Tetragonal V5NiSi2 from first principles

V5NiSi2 was built from V5RuSi2 (P-4m2; itself a constructed crystal) by replacing Ru by Ni.

Method
r2SCAN: meta-GGA DFT (our DFT code), gave the structure
HSE06: hybrid DFT (our DFT code), at the r2SCAN geometry
PBEsol: plane-wave DFT (our DFT code), relaxed for itself
HISS+SOC: hybrid DFT (our DFT code), at the r2SCAN geometry

Computing times, on virtual CPUs of a shared AMD EPYC server
Method | k-points | One run
r2SCAN (our DFT code) | 9×9×9 | 64 s on 1 CPU
r2SCAN (GPAW) | 9×9×9 | not given
PBEsol (our DFT code) | 9×9×9 | 48 s on 1 CPU
r2SCAN-L (VASP) | 9×9×9 | not given
r2SCAN (our DFT code, second run) | 9×9×9 | 43 s on 1 CPU
HSE06 (our DFT code) | 7×7×7 | 1.7 min on 4 CPUs
HISS+SOC (our DFT code) | 7×7×7 | 3.8 min on 16 CPUs
RPA@r2SCAN (VASP) | n/a | not given
One run is the wall time to compute the 8-atom cell from scratch, at fixed geometry with those k-points, plus any analysis of its bands, orbitals and charges, which differs between methods. The RPA's time for a cell covers about twenty starts of its program, on the primitive cell and several k-meshes, which count as one run.

The properties listed below are for a state with no moment on Ni. HSE06 tends to make a metal's bands too wide and its moments too large, so a GGA is often nearer to measurement. HISS+SOC tends to make a metal's bands too wide and its moments too large, so a GGA is often nearer to measurement. HISS is a doubly range-separated hybrid on PBE, with exact exchange only at middle range. The density of states is a broadened average over interpolated bands, and can be 20% or more from the value at the Fermi level itself.

Properties
Property | Method and value
Formation energy (eV/atom) | r2SCAN gives −0.470, PBEsol gives −0.492
Volume per atom (Å³) | r2SCAN gives 12.41, PBEsol gives 12.22
Bulk modulus (GPa) | PBEsol gives 211
Density of states at E_F (states/eV per atom) | r2SCAN gives 1.03, HSE06 gives 0.64, PBEsol gives 1.08, HISS+SOC gives 0.52
Shear modulus (GPa) | PBEsol gives 87
Debye temperature from elasticity (K) | PBEsol gives 538
Highest phonon at Γ (cm⁻¹) | PBEsol gives 398

It has no band gap in r2SCAN, and the states at the Fermi level are mainly V d. It has none in HSE06 or HISS+SOC either.

Stability
At 0 K, PBEsol finds no imaginary vibration at the zone centre. The RPA's numerical error is about 5 meV per atom in a crystal with a clear gap and 15 in one without, or at times three times that, so it doesn't resolve smaller differences. Its formation energies count from magnetic elements whose own energies can be 0.1 to 0.2 eV per atom off. In RPA@r2SCAN (VASP), at the r2SCAN geometry, this crystal's formation energy from the elements is −0.388 eV/atom.

Structure
The crystal is tetragonal (P-4m2). Its primitive cell in fractional coordinates:
a, b, c = 4.603, 4.603, 4.686 Å; α, β, γ = 90°, 90°, 90°
Si 0 0.5 0.7485
Si 0.5 0 0.2515
V 0 0 0
V 0.2488 0.5 0.2435
V 0.5 0.7512 0.7565
V 0.7512 0.5 0.2435
V 0.5 0.2488 0.7565
Ni 0 0 0.5